Relaxed structures from a DFT study of interstitial H in amorphous In-Ga-Zn oxide (In:Ga:Zn = 1:3:6)

They can include metastable forms and reference structures, such as a clean host or a free molecule. Learned potentials proposed many of the starting structures, and made any amorphous part.

A periodic cell (Ga21HIn7O84Zn42, charge +1), relaxed in r2SCAN:
155
Lattice="12.4301 0 0 0 12.4301 0 0 0 12.4301" pbc="T T T"
Zn 3.352 1.426 0.244
O 0.518 4.242 0.29
Ga 8.105 9.467 0.253
Zn 5.584 11.397 0.27
Zn 6.085 6.852 0.47
Ga 3.592 8.799 0.467
Zn 5.138 4.098 0.754
O 3.525 5.182 0.893
O 7.462 11.063 1
Ga 8.757 12.369 1.016
Zn 11.407 3.265 1.102
O 4.877 9.879 1.23
O 4.543 0.305 1.285
Ga 2.013 4.256 1.329
Zn 11.158 8.635 1.379
O 11.484 6.595 1.508
O 9.231 8.79 1.495
O 2.482 2.511 1.632
Zn 9.61 5.88 1.618
O 10.498 12.065 1.56
O 2.5 7.938 1.673
O 1.265 10.259 1.855
Zn 6.016 1.291 2.047
O 9.806 3.855 2.055
O 6.13 3.269 2.162
H 1.366 11.17 2.208
O 7.966 1.062 2.283
O 5.506 6.61 2.257
Zn 8.059 3.19 2.477
O 12.159 2.26 2.761
O 1.612 5.149 2.88
In 3.477 6.483 2.863
Zn 11.28 0.478 3.007
Zn 0.208 6.657 2.992
Ga 1.546 1.91 3.077
Zn 5.392 9.73 3.08
Zn 3.925 12.316 3.104
O 2.003 0.112 3.178
O 8.512 6.461 3.162
Ga 2.068 9.003 3.239
Ga 6.753 7.066 3.44
O 11.291 8.699 3.389
In 9.167 8.809 3.616
Zn 10.653 3.232 3.732
O 3.869 8.63 3.809
O 7.012 8.884 3.799
Zn 8.629 12.407 3.85
O 5.205 1.246 3.87
O 1.517 7.405 4.132
In 5.41 3.307 4.243
O 9.825 1.557 4.411
O 7.561 3.673 4.423
O 4.119 4.97 4.394
O 4.797 11.188 4.473
O 2.192 2.608 4.607
O 1.407 10.122 4.59
O 9.487 10.765 4.579
O 12.054 12.242 4.62
Zn 2.167 4.497 4.659
Ga 1.44 11.935 4.875
O 10.565 4.648 5
In 11.705 9.899 5.025
In 8.557 5.508 5.113
O 6.581 6.485 5.186
Ga 5.563 0.265 5.537
O 7.452 0.258 5.456
Zn 8.167 2.162 5.476
Zn 3.977 9.651 5.464
O 9.147 7.86 5.572
Zn 11.088 0.981 5.82
Zn 4.943 5.89 6.013
Zn 1.292 6.935 6.027
Zn 7.21 8.353 5.986
O 0.99 5.011 6.058
O 2.367 0.26 6.221
O 5.145 2.195 6.18
Zn 2.879 2.094 6.309
Ga 11.797 4.276 6.318
Zn 8.624 11.26 6.325
O 12.139 8.047 6.47
O 5.379 8.758 6.602
O 11.807 2.486 6.804
O 12.242 10.807 6.846
O 3.244 6.423 6.855
O 2.766 9.655 7.03
O 9.949 0.118 7.221
O 8.653 5.789 7.169
In 10.354 7.158 7.207
O 5.136 11.892 7.241
O 8.225 2.721 7.281
O 7.831 9.853 7.319
Zn 0.896 9.342 7.532
Zn 3.127 11.527 7.511
O 5.711 4.91 7.56
O 3.239 3.394 7.689
Zn 3.898 8.096 7.661
Ga 5.179 3.187 7.752
O 11.108 5.125 7.851
Zn 5.943 10.163 7.856
Ga 8.771 1.258 8.211
Zn 9.201 4.156 8.204
Ga 2.834 5.157 8.205
Ga 11.304 11.582 8.2
Zn 7.072 5.981 8.427
Ga 11.816 2.145 8.631
O 1.31 6.18 8.696
O 7.54 0.169 8.912
O 12.385 0.447 8.989
Zn 5.388 0.086 9.151
O 10.022 2.31 9.208
O 6.887 7.744 9.18
O 10.06 7.745 9.243
In 8.562 9.206 9.167
O 10.396 10.441 9.214
O 5.309 2.171 9.312
Ga 12.312 5.183 9.288
O 0.697 9.023 9.414
O 3.2 11.903 9.399
O 0.401 3.418 9.456
O 3.459 8.172 9.478
O 8.309 5.053 9.717
O 5.495 10.078 9.806
O 3.524 4.866 9.9
Ga 1.743 7.622 9.913
Zn 3.475 10.092 10.012
Zn 1.561 0.139 10.213
Zn 3.556 2.99 10.234
Zn 11.384 9.141 10.255
Ga 5.803 8.38 10.542
Zn 9.665 6.334 10.562
Zn 7.934 11.849 10.621
O 11.486 5.804 10.736
Ga 6.164 1.975 11.031
O 8.541 10.093 11.014
O 2.244 1.801 11.079
Zn 9.576 2.21 11.13
O 6.082 0.127 11.164
Zn 0.63 2.843 11.321
Ga 7.691 4.687 11.423
O 7.744 2.815 11.471
Zn 3.489 5.973 11.464
O 1.72 6.849 11.537
O 9.264 0.359 11.724
O 0.518 11.864 11.722
O 4.541 7.631 11.788
O 2.633 9.88 11.763
O 4.727 2.651 11.928
O 6.045 5.217 11.894
O 11.332 2.134 11.968
O 7.004 8.215 12
O 11.945 9.105 12.137
Zn 11.272 0.142 12.19
O 8.938 5.725 12.273
Zn 0.086 6.227 12.307
Ga 0.949 10.227 12.393

A periodic cell (Ga21HIn7O84Zn42, charge +1), relaxed in HSE06:
155
Lattice="12.4301 0 0 0 12.4301 0 0 0 12.4301" pbc="T T T"
Zn 3.357 1.435 0.246
O 0.525 4.239 0.299
Ga 8.11 9.474 0.257
Zn 5.589 11.407 0.284
Zn 6.073 6.845 0.467
Ga 3.604 8.804 0.467
Zn 5.15 4.089 0.742
O 3.537 5.178 0.881
O 7.472 11.072 0.989
Ga 8.761 12.376 1.02
Zn 11.417 3.251 1.112
O 4.878 9.884 1.237
O 4.548 0.313 1.292
Ga 2.029 4.258 1.319
Zn 11.149 8.64 1.387
O 11.488 6.604 1.507
O 9.226 8.809 1.51
O 2.471 2.513 1.629
Zn 9.615 5.873 1.613
O 10.494 12.083 1.574
O 2.528 7.937 1.679
O 1.289 10.257 1.861
Zn 6.012 1.303 2.063
O 9.806 3.848 2.055
O 6.124 3.275 2.174
H 1.388 11.161 2.217
O 7.962 1.06 2.282
O 5.509 6.634 2.264
Zn 8.056 3.186 2.488
O 12.164 2.262 2.772
O 1.648 5.157 2.867
In 3.493 6.482 2.851
Zn 11.283 0.484 3.026
Zn 0.233 6.633 2.968
Ga 1.549 1.912 3.076
Zn 5.388 9.717 3.086
Zn 3.925 12.327 3.107
O 2 0.117 3.181
O 8.508 6.445 3.16
Ga 2.076 8.997 3.246
Ga 6.765 7.064 3.443
O 11.272 8.733 3.398
In 9.166 8.828 3.626
Zn 10.64 3.228 3.731
O 3.866 8.63 3.821
O 7.018 8.878 3.8
O 5.2 1.256 3.883
Zn 8.611 12.411 3.857
O 1.508 7.408 4.119
In 5.416 3.308 4.246
O 9.824 1.55 4.412
O 7.555 3.675 4.431
O 4.136 4.967 4.387
O 4.799 11.196 4.472
O 2.202 2.611 4.597
O 1.401 10.127 4.583
O 9.471 10.773 4.579
O 12.058 12.236 4.632
Zn 2.183 4.496 4.65
Ga 1.441 11.934 4.871
O 10.544 4.634 5.007
In 11.713 9.9 5.022
In 8.554 5.513 5.11
O 6.587 6.485 5.184
Ga 5.56 0.266 5.54
O 7.443 0.266 5.46
Zn 8.165 2.165 5.48
Zn 3.991 9.656 5.47
O 9.149 7.861 5.566
Zn 11.08 0.973 5.827
O 0.963 5.008 6.011
Zn 4.946 5.886 6.014
Zn 1.272 6.923 6.008
Zn 7.209 8.354 5.983
O 2.357 0.26 6.22
O 5.143 2.205 6.181
Zn 2.877 2.093 6.302
Ga 11.786 4.271 6.312
Zn 8.618 11.261 6.324
O 12.131 8.035 6.469
O 5.376 8.752 6.614
O 11.802 2.485 6.803
O 3.242 6.414 6.854
O 12.198 10.782 6.85
O 2.756 9.661 7.023
O 9.943 0.114 7.231
O 8.656 5.796 7.157
In 10.349 7.16 7.195
O 5.136 11.89 7.239
O 8.248 2.717 7.28
O 7.835 9.854 7.327
Zn 0.884 9.34 7.529
Zn 3.125 11.531 7.509
O 5.708 4.91 7.567
O 3.233 3.402 7.683
Zn 3.873 8.097 7.654
Ga 5.164 3.193 7.75
O 11.107 5.126 7.839
Zn 5.946 10.156 7.859
Ga 8.773 1.258 8.217
Zn 9.199 4.162 8.191
Ga 2.849 5.162 8.213
Ga 11.292 11.577 8.208
Zn 7.077 5.984 8.431
Ga 11.812 2.136 8.624
O 1.311 6.158 8.694
O 7.54 0.188 8.926
O 12.385 0.44 8.975
Zn 5.377 0.085 9.154
O 10.028 2.293 9.209
O 6.91 7.747 9.199
O 10.056 7.752 9.217
In 8.574 9.208 9.16
O 10.389 10.456 9.242
O 5.303 2.175 9.305
Ga 12.308 5.173 9.273
O 0.684 9.006 9.406
O 3.191 11.886 9.398
O 0.379 3.411 9.458
O 3.428 8.161 9.468
O 8.315 5.051 9.71
O 5.484 10.064 9.803
O 3.527 4.865 9.903
Ga 1.725 7.608 9.904
Zn 3.469 10.071 10.016
Zn 1.561 0.141 10.217
Zn 3.564 2.99 10.238
Zn 11.391 9.153 10.262
Zn 9.671 6.329 10.54
Ga 5.841 8.394 10.558
Zn 7.929 11.851 10.629
O 11.493 5.816 10.711
Ga 6.17 1.973 11.014
O 8.5 10.08 11
O 2.243 1.807 11.08
Zn 9.581 2.192 11.125
O 6.076 0.133 11.161
Zn 0.623 2.844 11.321
Ga 7.708 4.682 11.417
O 7.746 2.814 11.45
Zn 3.486 5.994 11.457
O 1.712 6.847 11.53
O 9.266 0.352 11.731
O 0.524 11.862 11.732
O 4.55 7.646 11.774
O 2.634 9.878 11.774
O 4.739 2.643 11.921
O 6.072 5.21 11.904
O 11.332 2.131 11.978
O 7.002 8.221 12.031
O 11.942 9.129 12.15
Zn 11.281 0.143 12.211
O 8.957 5.713 12.261
Zn 0.078 6.213 12.294
Ga 0.956 10.23 12.403

A periodic cell (Ga21HIn7O84Zn42, charge +1), relaxed in r2SCAN:
155
Lattice="12.4301 0 0 0 12.4301 0 0 0 12.4301" pbc="T T T"
Ga 3.134 8.318 0.063
O 0.586 4.389 0.21
Ga 8.267 9.582 0.166
Zn 5.639 11.498 0.327
Zn 3.34 1.474 0.462
Zn 6.671 6.709 0.482
H 5.731 9.147 0.567
O 3.541 5.228 0.848
Zn 5.135 4.072 0.903
O 7.559 11.119 0.948
O 5.047 9.741 0.97
Zn 11.397 3.506 1.111
Ga 8.828 0.003 1.195
O 4.503 0.217 1.41
Ga 1.981 4.36 1.374
Zn 11.304 8.621 1.379
O 9.362 8.863 1.4
O 11.512 6.553 1.481
Zn 9.594 5.957 1.689
O 0.666 9.925 1.698
O 2.515 2.667 1.76
O 2.776 8.129 1.819
O 10.638 12.15 1.823
O 9.671 3.976 2.022
O 5.789 6.335 2.129
O 7.915 1.197 2.199
Zn 6.01 1.035 2.322
O 5.915 3.05 2.291
Zn 7.969 3.146 2.505
Zn 0.092 11.59 2.603
O 1.703 0.221 2.719
In 3.657 6.442 2.746
O 12.277 2.921 2.76
O 1.704 5.414 2.881
Zn 5.133 9.419 2.86
Ga 1.366 1.968 3.107
Zn 0.209 6.82 3.073
Ga 1.889 9.311 3.091
Zn 3.537 12.213 3.126
O 8.471 6.592 3.257
O 11.2 8.313 3.427
In 9.096 8.726 3.499
Ga 6.509 7.151 3.589
O 3.492 10.306 3.629
Zn 10.21 0.024 3.738
Zn 10.65 3.329 3.672
O 7.003 8.99 3.772
O 4.622 7.827 4.003
O 4.995 0.817 4.099
O 1.574 7.78 4.167
O 0.709 10.402 4.247
In 5.211 3.174 4.265
O 9.747 1.779 4.439
O 7.418 3.698 4.396
O 4.139 4.95 4.423
O 12.089 0.461 4.539
O 9.766 10.717 4.546
O 2.284 2.602 4.582
Zn 2.174 4.501 4.569
O 10.519 4.689 5.068
In 8.478 5.415 5.08
In 11.427 9.402 5.181
Zn 3.888 9.214 5.25
Zn 8.085 2.156 5.382
O 6.683 6.589 5.358
Ga 0.86 11.825 5.41
O 7.448 0.342 5.698
O 9.377 8.215 5.709
Ga 5.651 0.533 5.845
Zn 11.019 1.41 5.85
Zn 1.432 7.014 5.944
O 1.003 5.117 5.958
Zn 4.942 5.932 5.978
Zn 7.254 8.494 5.95
Zn 8.663 11.327 6.065
O 5.352 2.351 6.228
O 2.162 0.259 6.305
Ga 11.825 4.397 6.317
Zn 2.219 2.165 6.433
O 12.188 7.959 6.591
O 5.346 8.894 6.569
O 12.27 10.847 6.728
O 2.67 9.646 6.781
O 12.109 2.622 6.878
O 3.232 6.489 6.889
O 10.011 0.224 7.141
O 8.638 5.826 7.137
O 8.379 2.78 7.195
O 7.787 10.011 7.218
In 10.323 7.118 7.26
O 5.037 11.952 7.271
Zn 0.904 9.336 7.542
Zn 3.092 11.476 7.451
O 3.116 3.423 7.592
O 5.595 4.994 7.645
Zn 3.914 8.188 7.644
Ga 5.036 3.263 7.794
Zn 5.936 10.262 7.825
O 11.117 5.135 7.902
Ga 8.756 1.278 8.134
Ga 11.307 11.669 8.104
Zn 9.209 4.19 8.191
Ga 2.814 5.178 8.197
Zn 7.065 6.032 8.383
Ga 11.834 2.181 8.692
O 1.308 6.142 8.825
O 12.427 0.465 8.931
O 7.549 0.275 8.988
In 8.56 9.309 9.017
O 10.442 10.38 8.955
Zn 5.318 0.084 9.236
O 10.04 2.284 9.218
O 6.928 7.793 9.204
O 5.209 2.189 9.329
O 9.973 7.763 9.251
Ga 12.269 5.176 9.382
O 3.408 8.281 9.422
O 0.69 9.028 9.388
O 3.15 11.909 9.355
O 0.393 3.434 9.567
O 8.34 5.106 9.714
O 5.482 10.133 9.775
O 3.511 4.768 9.87
Ga 1.754 7.638 9.896
Zn 11.314 9.094 10.12
Zn 3.475 10.155 10.066
Zn 1.536 0.131 10.253
Zn 3.494 2.917 10.341
Ga 5.852 8.459 10.546
Zn 9.601 6.428 10.644
Zn 7.986 11.964 10.697
O 11.44 5.907 10.783
O 8.567 10.149 10.887
Ga 6.12 2.001 11.053
Zn 9.6 2.166 11.139
O 6.069 0.158 11.177
O 2.222 1.735 11.207
O 7.748 2.802 11.404
Zn 0.665 2.853 11.428
Ga 7.661 4.642 11.351
Zn 4.035 5.761 11.374
O 1.85 7.109 11.653
O 4.606 7.584 11.654
O 0.407 11.834 11.688
O 2.556 9.904 11.772
O 9.356 0.354 11.873
O 5.996 5.152 11.866
O 11.851 8.956 11.944
O 4.703 2.657 11.992
O 11.325 2.241 12.055
O 6.919 8.431 12.134
O 8.632 5.929 12.341
Zn 0.137 6.362 12.291
Ga 0.794 10.151 12.26
Zn 11.329 0.285 12.371

A periodic cell (Ga21HIn7O84Zn42, charge +1), relaxed in HSE06:
155
Lattice="12.4301 0 0 0 12.4301 0 0 0 12.4301" pbc="T T T"
Ga 3.116 8.3 0.051
O 0.595 4.38 0.22
Ga 8.249 9.581 0.17
Zn 5.637 11.508 0.331
Zn 3.35 1.482 0.457
Zn 6.702 6.697 0.489
H 5.725 9.148 0.559
O 3.559 5.223 0.844
Zn 5.147 4.058 0.898
O 7.56 11.127 0.933
O 5.06 9.749 0.966
Zn 11.412 3.475 1.123
Ga 8.829 0.001 1.188
O 4.51 0.226 1.417
Ga 1.999 4.364 1.367
Zn 11.279 8.628 1.371
O 9.337 8.872 1.41
O 11.515 6.567 1.478
Zn 9.603 5.945 1.692
O 0.682 9.934 1.711
O 2.513 2.669 1.751
O 2.807 8.134 1.819
O 10.627 12.145 1.825
O 9.682 3.97 2.021
O 5.795 6.36 2.131
O 7.915 1.19 2.19
Zn 6.008 1.045 2.348
O 5.926 3.06 2.307
Zn 7.987 3.128 2.514
Zn 0.105 11.589 2.63
O 1.706 0.229 2.747
In 3.676 6.441 2.732
O 12.281 2.912 2.774
Zn 5.098 9.393 2.839
O 1.733 5.422 2.867
Ga 1.378 1.978 3.103
Zn 0.212 6.825 3.061
Ga 1.892 9.308 3.092
Zn 3.543 12.212 3.128
O 8.475 6.588 3.261
O 11.187 8.327 3.421
In 9.093 8.718 3.503
Ga 6.513 7.154 3.596
O 3.488 10.302 3.633
Zn 10.196 0.012 3.738
Zn 10.65 3.329 3.677
O 7.012 8.98 3.788
O 4.62 7.821 4.003
O 4.995 0.827 4.113
O 1.562 7.78 4.154
In 5.258 3.199 4.276
O 0.71 10.389 4.266
O 9.75 1.776 4.436
O 7.438 3.7 4.405
O 4.156 4.944 4.417
O 12.067 0.424 4.548
O 2.267 2.61 4.585
Zn 2.187 4.506 4.557
O 9.759 10.706 4.557
O 10.508 4.69 5.068
In 8.482 5.425 5.077
In 11.419 9.399 5.171
Zn 3.893 9.221 5.253
Zn 8.104 2.154 5.398
O 6.686 6.583 5.355
Ga 0.844 11.811 5.426
O 7.445 0.341 5.692
O 9.386 8.212 5.708
Ga 5.656 0.544 5.849
Zn 11.015 1.396 5.85
O 0.982 5.12 5.92
Zn 1.415 7.008 5.931
Zn 7.246 8.502 5.938
Zn 4.939 5.937 5.975
Zn 8.656 11.326 6.073
O 5.363 2.364 6.226
O 2.137 0.256 6.317
Ga 11.818 4.401 6.309
Zn 2.243 2.16 6.423
O 12.176 7.962 6.576
O 5.335 8.889 6.576
O 12.249 10.84 6.739
O 2.661 9.648 6.782
O 12.071 2.632 6.878
O 3.227 6.485 6.889
O 8.644 5.833 7.126
O 10.006 0.225 7.153
O 8.387 2.776 7.206
O 7.788 10.002 7.228
In 10.321 7.126 7.253
O 5.039 11.956 7.265
Zn 3.094 11.481 7.447
Zn 0.89 9.334 7.538
O 3.123 3.428 7.591
O 5.594 4.998 7.647
Zn 3.888 8.19 7.643
Ga 5.039 3.27 7.793
Zn 5.934 10.258 7.821
O 11.121 5.152 7.889
Ga 8.764 1.283 8.149
Ga 11.297 11.67 8.112
Zn 9.209 4.2 8.18
Ga 2.834 5.182 8.204
Zn 7.07 6.04 8.379
Ga 11.827 2.18 8.684
O 1.32 6.125 8.832
O 12.419 0.468 8.929
O 7.554 0.298 9.004
In 8.563 9.306 9.017
O 10.423 10.409 8.987
Zn 5.29 0.08 9.243
O 10.044 2.282 9.223
O 6.937 7.797 9.212
O 9.973 7.773 9.232
O 5.213 2.194 9.323
Ga 12.27 5.175 9.365
O 3.379 8.281 9.416
O 0.668 9.002 9.376
O 3.146 11.898 9.355
O 0.373 3.433 9.563
O 8.342 5.108 9.709
O 5.471 10.122 9.768
O 3.529 4.771 9.869
Ga 1.74 7.631 9.898
Zn 11.312 9.111 10.125
Zn 3.469 10.145 10.074
Zn 1.536 0.141 10.255
Zn 3.512 2.919 10.341
Zn 9.608 6.422 10.622
Ga 5.863 8.465 10.55
Zn 7.98 11.953 10.699
O 11.445 5.909 10.764
O 8.528 10.129 10.883
Ga 6.133 1.995 11.034
Zn 9.605 2.153 11.138
O 6.059 0.16 11.17
O 2.227 1.75 11.201
Ga 7.671 4.64 11.344
O 7.751 2.806 11.39
Zn 0.659 2.857 11.421
Zn 4.078 5.76 11.369
O 4.594 7.597 11.631
O 1.827 7.114 11.654
O 0.421 11.845 11.704
O 2.545 9.892 11.775
O 9.355 0.347 11.871
O 6.015 5.149 11.873
O 4.724 2.65 11.985
O 11.833 9.004 11.956
O 11.328 2.232 12.06
O 6.909 8.424 12.143
O 8.642 5.919 12.335
Zn 0.128 6.334 12.286
Ga 0.797 10.164 12.277
Zn 11.327 0.277 12.378

A periodic cell (Ga21HIn7O84Zn42, charge +1), relaxed in r2SCAN:
155
Lattice="12.4301 0 0 0 12.4301 0 0 0 12.4301" pbc="T T T"
Ga 8.182 9.504 0.095
O 0.692 4.296 0.248
Ga 3.632 8.781 0.337
Zn 5.654 11.465 0.304
Zn 6.248 6.858 0.419
Zn 3.363 1.541 0.571
O 7.547 11.056 0.928
Zn 11.46 3.475 1.008
Zn 5.178 4.156 0.963
O 3.46 5.138 0.956
O 5.025 9.796 1.022
Ga 8.836 12.333 1.142
Zn 11.264 8.59 1.293
O 4.578 0.261 1.415
O 9.337 8.897 1.357
O 11.523 6.571 1.459
Ga 1.94 4.213 1.571
Zn 9.582 5.96 1.634
O 0.678 9.839 1.648
O 2.765 8.116 1.793
O 10.655 12.158 1.792
O 9.92 4.009 2.025
O 7.893 1.158 2.093
O 2.736 2.635 2.145
O 5.709 6.273 2.141
Zn 6.02 1.072 2.426
Zn 0.091 11.504 2.453
O 1.687 0.171 2.561
Zn 8.585 2.821 2.632
O 5.668 3.111 2.604
O 0.008 2.958 2.686
In 3.573 6.428 2.782
O 1.587 5.421 2.937
Zn 5.205 9.413 2.863
Zn 3.516 12.052 2.95
Zn 0.148 6.86 3.078
Ga 1.87 9.272 3.081
H 6.401 3.535 3.168
O 8.466 6.597 3.21
Ga 1.253 1.785 3.283
O 11.177 8.349 3.4
In 9.078 8.708 3.445
Ga 6.481 7.107 3.569
O 3.451 10.253 3.624
Zn 10.317 0.061 3.706
Zn 10.928 3.492 3.693
O 6.997 8.958 3.771
O 4.612 7.808 3.993
O 4.85 0.692 4.105
O 7.642 3.7 4.124
In 4.222 2.793 4.192
O 1.536 7.788 4.195
O 0.65 10.461 4.189
O 9.813 1.86 4.299
O 3.962 4.885 4.424
O 12.255 0.667 4.512
O 9.802 10.807 4.542
Zn 1.994 4.583 4.641
O 2.148 2.604 4.743
In 8.489 5.41 5.015
O 10.582 4.744 5.085
Zn 3.885 9.191 5.238
In 11.392 9.423 5.167
Zn 8.033 2.215 5.298
O 6.656 6.526 5.324
Ga 0.864 11.836 5.399
O 7.421 0.397 5.596
O 9.352 8.244 5.671
Ga 5.624 0.556 5.845
Zn 10.997 1.482 5.812
Zn 4.923 5.781 5.915
Zn 7.232 8.483 5.938
Zn 1.442 7.062 6.011
Zn 8.641 11.374 6.032
O 5.214 2.356 6.137
O 0.966 5.17 6.088
O 2.116 0.294 6.352
Ga 11.799 4.432 6.408
O 5.354 8.942 6.535
O 12.159 8.003 6.595
Zn 1.92 2.197 6.66
O 12.257 10.887 6.695
O 2.667 9.652 6.772
O 12.158 2.628 6.897
O 3.261 6.488 6.885
O 10.041 0.282 7.093
O 8.487 2.808 7.078
O 8.63 5.826 7.074
In 10.29 7.138 7.236
O 7.796 10.056 7.188
O 5.042 11.977 7.283
Zn 3.099 11.486 7.428
Zn 0.897 9.371 7.536
O 3.046 3.446 7.635
O 5.552 4.934 7.622
Zn 3.971 8.167 7.626
Ga 4.952 3.213 7.758
Zn 5.948 10.284 7.821
O 11.082 5.155 7.958
Ga 8.775 1.33 8.092
Ga 11.307 11.702 8.087
Zn 9.162 4.227 8.205
Ga 2.842 5.219 8.249
Zn 7.015 6.009 8.339
Ga 11.819 2.193 8.734
O 1.31 6.213 8.774
O 7.56 0.354 8.948
O 10.434 10.389 8.894
O 12.423 0.48 8.961
O 6.837 7.829 9.006
In 8.532 9.304 8.998
O 10.028 2.326 9.203
O 9.966 7.769 9.232
Zn 5.233 0.113 9.27
O 3.155 11.92 9.348
O 5.17 2.214 9.356
Ga 12.32 5.21 9.378
O 3.453 8.261 9.411
O 0.734 9.105 9.396
O 0.437 3.449 9.531
O 8.263 5.138 9.683
O 5.491 10.136 9.769
Ga 1.767 7.685 9.917
O 3.475 4.847 9.958
Zn 3.485 10.14 10.011
Zn 11.313 9.116 10.063
Zn 1.586 0.136 10.316
Zn 3.568 3.021 10.469
Ga 5.842 8.413 10.466
Zn 9.641 6.409 10.615
Zn 7.975 11.986 10.634
O 11.469 5.844 10.796
O 8.549 10.185 10.849
Ga 6.14 2.02 11.073
Zn 9.586 2.184 11.138
O 6.073 0.169 11.161
O 2.294 1.751 11.296
O 7.765 2.824 11.376
Zn 0.717 2.854 11.373
Ga 7.68 4.691 11.393
Zn 3.493 5.939 11.547
O 1.804 7.006 11.59
O 4.615 7.597 11.704
O 2.612 9.913 11.744
O 0.45 11.78 11.696
O 9.367 0.342 11.845
O 7.115 8.198 11.852
O 11.836 8.957 11.881
O 11.365 2.201 11.966
O 6.035 5.136 11.955
O 4.771 2.665 12.104
Ga 0.839 10.056 12.206
Zn 11.337 0.241 12.263
O 8.871 5.775 12.279
Zn 0.169 6.288 12.306

A periodic cell (Ga21HIn7O84Zn42, charge +1), relaxed in HSE06:
155
Lattice="12.4301 0 0 0 12.4301 0 0 0 12.4301" pbc="T T T"
Ga 8.178 9.512 0.106
O 0.68 4.298 0.245
Ga 3.645 8.788 0.337
Zn 5.655 11.474 0.318
Zn 6.237 6.844 0.41
Zn 3.377 1.534 0.543
Zn 5.176 4.139 0.946
O 3.485 5.159 0.931
O 7.55 11.069 0.921
Zn 11.477 3.445 1.038
O 5.032 9.796 1.024
Ga 8.836 12.342 1.145
Zn 11.248 8.598 1.292
O 4.577 0.264 1.429
O 9.327 8.919 1.374
Ga 1.966 4.25 1.523
O 11.525 6.585 1.455
Zn 9.591 5.939 1.629
O 0.695 9.856 1.667
O 2.788 8.124 1.796
O 10.646 12.155 1.801
O 9.918 3.992 2.027
O 7.884 1.164 2.084
O 2.7 2.645 2.066
O 5.708 6.296 2.147
Zn 6.014 1.081 2.439
Zn 0.103 11.509 2.493
O 1.696 0.174 2.62
Zn 8.57 2.822 2.648
O 5.654 3.116 2.62
O 12.429 2.955 2.724
In 3.592 6.436 2.771
O 1.621 5.432 2.906
Zn 5.199 9.4 2.864
Zn 3.528 12.061 2.978
Zn 0.157 6.868 3.063
Ga 1.882 9.274 3.085
Ga 1.31 1.829 3.227
H 6.392 3.537 3.168
O 8.468 6.589 3.214
O 11.167 8.355 3.403
In 9.079 8.691 3.451
Ga 6.488 7.108 3.574
O 3.461 10.252 3.631
Zn 10.311 0.051 3.717
Zn 10.9 3.47 3.704
O 7.005 8.948 3.774
O 4.612 7.804 4
O 4.858 0.71 4.131
O 7.629 3.7 4.137
O 1.533 7.787 4.181
O 0.655 10.447 4.212
O 9.794 1.853 4.31
In 4.279 2.81 4.26
O 3.978 4.883 4.422
O 12.202 0.626 4.528
Zn 2.008 4.577 4.602
O 9.798 10.793 4.556
O 2.197 2.601 4.711
In 8.482 5.407 5.011
O 10.561 4.734 5.088
Zn 3.888 9.191 5.245
In 11.388 9.422 5.158
Zn 8.037 2.215 5.317
O 6.66 6.523 5.321
Ga 0.836 11.836 5.407
O 7.419 0.391 5.597
O 9.354 8.243 5.672
Zn 10.985 1.47 5.823
Ga 5.635 0.55 5.865
Zn 4.922 5.796 5.916
Zn 7.23 8.486 5.935
O 0.948 5.163 6.026
Zn 1.427 7.051 5.993
Zn 8.638 11.37 6.039
O 5.241 2.354 6.164
O 2.091 0.295 6.35
Ga 11.793 4.435 6.392
O 5.349 8.931 6.546
Zn 1.916 2.204 6.631
O 12.146 8.001 6.577
O 12.241 10.879 6.706
O 2.663 9.65 6.779
O 12.155 2.635 6.888
O 3.253 6.486 6.879
O 10.038 0.282 7.114
O 8.497 2.803 7.091
O 8.633 5.832 7.063
In 10.283 7.142 7.224
O 7.798 10.051 7.202
O 5.038 11.971 7.287
Zn 3.09 11.494 7.417
Zn 0.884 9.366 7.526
O 3.051 3.451 7.615
O 5.549 4.941 7.627
Zn 3.948 8.167 7.629
Ga 4.952 3.224 7.77
Zn 5.947 10.274 7.825
O 11.087 5.164 7.937
Ga 8.787 1.336 8.112
Ga 11.303 11.7 8.097
Zn 9.164 4.237 8.191
Ga 2.854 5.22 8.242
Zn 7.019 6.018 8.344
Ga 11.822 2.193 8.72
O 1.313 6.194 8.759
O 10.425 10.417 8.938
O 7.57 0.383 8.973
O 12.42 0.484 8.955
O 6.86 7.838 9.025
In 8.546 9.311 8.998
O 10.043 2.328 9.206
O 9.967 7.781 9.207
Zn 5.181 0.098 9.291
O 3.141 11.896 9.346
O 5.166 2.212 9.351
Ga 12.319 5.207 9.357
O 3.424 8.245 9.407
O 0.72 9.083 9.382
O 0.421 3.45 9.53
O 8.265 5.137 9.677
O 5.473 10.123 9.768
O 3.484 4.846 9.945
Ga 1.747 7.669 9.906
Zn 3.469 10.113 10.014
Zn 11.319 9.119 10.071
Zn 1.58 0.139 10.315
Zn 3.578 3.022 10.463
Ga 5.876 8.43 10.481
Zn 9.643 6.403 10.591
Zn 7.968 11.982 10.642
O 11.478 5.875 10.758
O 8.508 10.172 10.846
Ga 6.153 2.012 11.048
Zn 9.597 2.166 11.135
O 6.056 0.169 11.156
O 2.291 1.761 11.277
O 7.77 2.819 11.356
Zn 0.704 2.855 11.371
Ga 7.699 4.681 11.389
Zn 3.497 5.964 11.519
O 1.792 6.993 11.574
O 4.623 7.613 11.691
O 0.458 11.785 11.711
O 9.367 0.334 11.85
O 2.609 9.906 11.754
O 7.117 8.2 11.88
O 11.838 8.983 11.895
O 11.367 2.191 11.986
O 6.064 5.122 11.965
O 4.788 2.655 12.087
Ga 0.845 10.067 12.229
Zn 11.335 0.233 12.282
O 8.893 5.758 12.266
Zn 0.152 6.281 12.291
